Relaxed structures: Pnnm FeAs2(010) on P42/mnm SnO2(100)

5 cells of FeAs2(010) on 5 of SnO2(100), with [10-2] along [012]; the film is strained by +3.0% and −1.5% in the plane and +0.1% along its normal. The learned potential PET-MAD placed the film on the substrate, for up to three pairs of terminations. DFT then relaxed up to 6 Å on each side of the interface, with the rest of the substrate held and the rest of the film rigid, and the same atoms of each slab alone.

The interface (80 As, 40 Fe, 80 O and 40 Sn atoms), relaxed in r2SCAN+rVV10:
240
Lattice="-6.4097 4.7519 0 -3.2048 -9.5039 0 0 0 56" pbc="T T F"
O -3.206 -7.779 6.871
O -6.411 -3.027 6.871
O -3.206 -3.027 6.871
O -6.41 1.725 6.871
O -3.206 1.725 6.871
Sn -4.808 -7.183 7.905
Sn -8.013 -2.431 7.905
Sn -4.808 -2.431 7.905
Sn -1.603 -2.431 7.905
Sn -4.808 2.321 7.905
O -6.41 -6.079 8.765
O -3.205 -6.079 8.765
O -6.41 -1.327 8.765
O -3.205 -1.327 8.765
O -6.41 3.425 8.765
O -8.013 -3.779 9.422
O -4.809 -3.779 9.422
O -1.604 -3.779 9.422
O -4.809 0.973 9.422
O -1.604 0.973 9.422
Sn -3.206 -9.499 10.307
Sn -6.411 -4.747 10.307
Sn -3.206 -4.747 10.307
Sn -6.411 0.005 10.307
Sn -3.206 0.005 10.307
O -8.013 -5.681 11.215
O -4.809 -5.681 11.215
O -8.013 -0.93 11.215
O -4.809 -0.93 11.215
O -1.604 -0.93 11.215
O -3.205 -8.053 11.766
O -6.41 -3.301 11.766
O -3.205 -3.301 11.766
O -6.41 1.451 11.766
O -3.205 1.451 11.766
Sn -4.807 -7.128 12.679
Sn -8.012 -2.376 12.679
Sn -4.807 -2.376 12.679
Sn -1.602 -2.376 12.679
Sn -4.807 2.376 12.679
O -6.41 -6.204 13.603
O -3.205 -6.204 13.603
O -6.41 -1.452 13.603
O -3.205 -1.452 13.603
O -6.41 3.3 13.603
O -8.012 -3.828 14.132
O -4.807 -3.828 14.132
O -1.602 -3.828 14.132
O -4.807 0.923 14.132
O -1.602 0.924 14.132
Sn -6.41 -4.752 15.055
Sn -3.205 -4.752 15.055
Sn -6.41 0 15.055
Sn -3.205 0 15.055
Sn 0 0 15.055
O -8.012 -5.676 15.979
O -4.807 -5.676 15.979
O -8.012 -0.924 15.979
O -4.807 -0.923 15.979
O -1.602 -0.923 15.979
O -3.205 -8.052 16.508
O -6.41 -3.299 16.508
O -3.205 -3.3 16.508
O -6.41 1.452 16.508
O -3.205 1.452 16.508
Sn -4.807 -7.128 17.431
Sn -8.012 -2.376 17.431
Sn -4.807 -2.376 17.431
Sn -1.602 -2.376 17.431
Sn -4.807 2.376 17.431
O -6.41 -6.204 18.355
O -3.205 -6.204 18.355
O -6.41 -1.452 18.355
O -3.205 -1.452 18.355
O -6.41 3.3 18.355
O -8.012 -3.828 18.884
O -4.807 -3.828 18.884
O -1.602 -3.828 18.884
O -4.807 0.923 18.884
O -1.602 0.924 18.884
Sn -6.41 -4.752 19.807
Sn -3.205 -4.752 19.807
Sn -6.41 0 19.807
Sn -3.205 0 19.807
Sn 0 0 19.807
O -8.008 -5.651 20.732
O -4.813 -5.686 20.733
O -8.01 -0.94 20.735
O -4.809 -0.934 20.695
O -1.603 -0.9 20.739
O -6.426 1.52 21.214
O -3.225 1.474 21.241
O -3.175 -8.077 21.269
O -6.402 -3.339 21.28
O -3.217 -3.321 21.279
Sn -4.801 -7.186 22.137
Sn -7.976 -2.406 22.236
Sn -4.829 -2.37 22.168
Sn -1.605 -2.36 22.179
Sn -4.837 2.44 22.161
O -3.234 -1.431 23.013
O -3.223 -6.255 23.067
O -6.383 -1.397 23.063
O -6.383 -6.274 23.163
O -6.431 3.324 23.186
O -4.861 0.917 23.461
O -1.604 -3.881 23.569
O -1.623 0.894 23.639
O -7.97 -3.907 23.69
O -4.796 -3.786 23.729
Sn -3.325 0.038 24.403
Sn -3.156 -4.828 24.476
Sn -6.308 -4.855 24.6
Sn -6.397 0.153 24.605
Sn -0.083 0.021 24.728
O -7.811 -1.376 25.22
O -2.109 -1.239 25.427
O -4.907 -0.817 25.537
O -4.562 -5.681 25.636
O -6.329 1.763 25.824
As -3.461 1.403 26.726
As -8.145 -2.105 26.828
As -7.551 -5.27 26.9
As -2.321 -4.088 26.902
As -2.715 -1.423 27.076
Fe -2.935 -8.633 27.423
Fe -5.422 2.192 27.477
Fe -3.682 -5.84 27.586
Fe -4.671 -0.424 27.555
Fe -4.203 -3.122 27.714
As -4.876 -7.707 28.295
As -6.174 -1.977 28.322
As -5.606 -4.859 28.387
As -0.768 -1.092 28.363
As -6.753 0.728 28.423
As -8.469 -3.882 29.633
As -2.721 -5.808 29.709
As -3.905 -0.158 29.702
As -4.574 2.644 29.651
As -3.302 -2.983 29.78
Fe -6.527 -5.033 30.489
Fe -7.143 -2.171 30.484
Fe -1.924 -1.252 30.511
Fe -7.745 0.637 30.52
Fe -2.612 1.601 30.492
As -3.86 -8.987 31.31
As -4.545 -6.143 31.328
As -5.202 -3.301 31.337
As -5.784 -0.461 31.323
As -6.408 2.389 31.321
As -7.391 -5.208 32.654
As -2.263 -4.258 32.654
As -8.032 -2.357 32.654
As -2.904 -1.407 32.654
As -3.545 1.444 32.654
Fe -3.588 -5.988 33.477
Fe -9.357 -4.087 33.477
Fe -4.229 -3.137 33.477
Fe -4.87 -0.286 33.477
Fe -5.511 2.566 33.477
As -4.917 -7.729 34.293
As -5.558 -4.878 34.293
As -6.199 -2.027 34.293
As -1.071 -1.077 34.293
As -6.84 0.824 34.293
As -2.669 -5.83 35.636
As -8.438 -3.929 35.636
As -3.31 -2.978 35.636
As -3.951 -0.127 35.636
As -4.592 2.724 35.636
Fe -6.473 -5.04 36.456
Fe -7.114 -2.188 36.456
Fe -1.986 -1.238 36.456
Fe -7.755 0.663 36.456
Fe -2.627 1.613 36.456
As -3.863 -9.006 37.275
As -4.504 -6.154 37.275
As -5.145 -3.303 37.275
As -5.786 -0.452 37.275
As -6.426 2.399 37.275
As -7.391 -5.208 38.614
As -2.263 -4.258 38.614
As -8.032 -2.357 38.614
As -2.904 -1.407 38.614
As -3.545 1.444 38.614
Fe -3.588 -5.988 39.437
Fe -9.357 -4.087 39.437
Fe -4.229 -3.137 39.437
Fe -4.87 -0.286 39.437
Fe -5.511 2.566 39.437
As -4.917 -7.729 40.253
As -5.558 -4.878 40.253
As -6.199 -2.027 40.253
As -1.071 -1.077 40.253
As -6.84 0.824 40.253
As -2.669 -5.83 41.596
As -8.438 -3.929 41.596
As -3.31 -2.978 41.596
As -3.951 -0.127 41.596
As -4.592 2.724 41.596
Fe -6.473 -5.04 42.416
Fe -7.114 -2.188 42.416
Fe -1.986 -1.238 42.416
Fe -7.755 0.663 42.416
Fe -2.627 1.613 42.416
As -3.863 -9.006 43.235
As -4.504 -6.154 43.235
As -5.145 -3.303 43.235
As -5.786 -0.452 43.235
As -6.426 2.399 43.235
As -7.409 -5.202 44.552
As -2.281 -4.252 44.552
As -8.05 -2.351 44.552
As -2.922 -1.401 44.552
As -3.563 1.45 44.552
Fe -3.583 -5.99 45.373
Fe -9.352 -4.089 45.373
Fe -4.224 -3.139 45.373
Fe -4.865 -0.287 45.373
Fe -5.506 2.564 45.373
As -4.906 -7.733 46.16
As -5.547 -4.882 46.16
As -6.188 -2.031 46.16
As -1.06 -1.081 46.16
As -6.829 0.82 46.16
As -2.639 -5.82 47.54
As -8.408 -3.919 47.54
As -3.28 -2.969 47.54
As -3.921 -0.117 47.54
As -4.562 2.734 47.54
Fe -6.405 -5.022 48.235
Fe -7.046 -2.171 48.235
Fe -1.918 -1.22 48.235
Fe -7.687 0.68 48.235
Fe -2.559 1.631 48.235
As -3.885 -8.965 49.18
As -4.526 -6.114 49.18
As -5.167 -3.263 49.18
As -5.808 -0.412 49.18
As -6.449 2.439 49.18

The strained slab of Pnnm FeAs2(010) alone (80 As and 40 Fe atoms), relaxed in r2SCAN+rVV10:
120
Lattice="-6.4097 4.7519 0 -3.2048 -9.5039 0 0 0 35.84" pbc="T T F"
As -7.449 -5.193 6.612
As -2.321 -4.242 6.612
As -8.09 -2.341 6.612
As -2.962 -1.391 6.612
As -3.603 1.46 6.612
Fe -3.545 -6.003 7.62
Fe -9.313 -4.103 7.62
Fe -4.186 -3.152 7.62
Fe -4.827 -0.301 7.62
Fe -5.468 2.55 7.62
As -4.938 -7.758 8.273
As -5.579 -4.907 8.273
As -6.219 -2.055 8.273
As -1.092 -1.105 8.273
As -6.86 0.796 8.273
As -2.671 -5.859 9.676
As -8.439 -3.958 9.676
As -3.312 -3.008 9.676
As -3.953 -0.157 9.676
As -4.594 2.695 9.676
Fe -6.484 -5.063 10.472
Fe -7.125 -2.212 10.472
Fe -1.998 -1.261 10.472
Fe -7.766 0.64 10.472
Fe -2.639 1.59 10.472
As -4.533 -6.169 11.293
As -5.174 -3.318 11.293
As -5.815 -0.467 11.293
As -0.687 0.484 11.293
As -6.455 2.384 11.293
As -7.399 -5.227 12.627
As -2.271 -4.276 12.627
As -8.04 -2.375 12.627
As -2.912 -1.425 12.627
As -3.553 1.426 12.627
Fe -3.597 -6.006 13.45
Fe -9.366 -4.105 13.45
Fe -4.238 -3.155 13.45
Fe -4.879 -0.304 13.45
Fe -5.52 2.547 13.45
As -4.926 -7.748 14.267
As -5.566 -4.896 14.267
As -6.207 -2.045 14.267
As -1.08 -1.095 14.267
As -6.848 0.806 14.267
As -2.678 -5.848 15.609
As -8.447 -3.947 15.609
As -3.319 -2.997 15.609
As -3.96 -0.146 15.609
As -4.601 2.706 15.609
Fe -6.482 -5.058 16.429
Fe -7.123 -2.207 16.429
Fe -1.995 -1.256 16.429
Fe -7.764 0.645 16.429
Fe -2.636 1.595 16.429
As -4.512 -6.173 17.248
As -5.153 -3.322 17.248
As -5.794 -0.47 17.248
As -0.666 0.48 17.248
As -6.435 2.381 17.248
As -7.399 -5.227 18.588
As -2.271 -4.276 18.588
As -8.04 -2.375 18.588
As -2.912 -1.425 18.588
As -3.553 1.426 18.588
Fe -3.597 -6.006 19.411
Fe -9.366 -4.105 19.411
Fe -4.238 -3.155 19.411
Fe -4.879 -0.304 19.411
Fe -5.52 2.547 19.411
As -4.926 -7.748 20.227
As -5.566 -4.896 20.227
As -6.207 -2.045 20.227
As -1.08 -1.095 20.227
As -6.848 0.806 20.227
As -2.678 -5.848 21.569
As -8.447 -3.947 21.569
As -3.319 -2.997 21.569
As -3.96 -0.146 21.569
As -4.601 2.706 21.569
Fe -6.482 -5.058 22.389
Fe -7.123 -2.207 22.389
Fe -1.995 -1.256 22.389
Fe -7.764 0.645 22.389
Fe -2.636 1.595 22.389
As -4.512 -6.173 23.209
As -5.153 -3.322 23.209
As -5.794 -0.47 23.209
As -0.666 0.48 23.209
As -6.435 2.381 23.209
As -7.418 -5.221 24.525
As -2.29 -4.27 24.525
As -8.059 -2.37 24.525
As -2.931 -1.419 24.525
As -3.572 1.432 24.525
Fe -3.592 -6.008 25.347
Fe -9.361 -4.107 25.347
Fe -4.233 -3.157 25.347
Fe -4.874 -0.306 25.347
Fe -5.515 2.546 25.347
As -4.915 -7.752 26.133
As -5.556 -4.9 26.133
As -6.197 -2.049 26.133
As -1.069 -1.099 26.133
As -6.838 0.802 26.133
As -2.647 -5.838 27.513
As -8.416 -3.937 27.513
As -3.288 -2.987 27.513
As -3.929 -0.136 27.513
As -4.57 2.716 27.513
Fe -6.413 -5.04 28.208
Fe -7.054 -2.189 28.208
Fe -1.927 -1.239 28.208
Fe -7.695 0.662 28.208
Fe -2.568 1.612 28.208
As -3.893 -8.984 29.154
As -4.534 -6.133 29.154
As -5.175 -3.281 29.154
As -5.816 -0.43 29.154
As -6.457 2.421 29.154
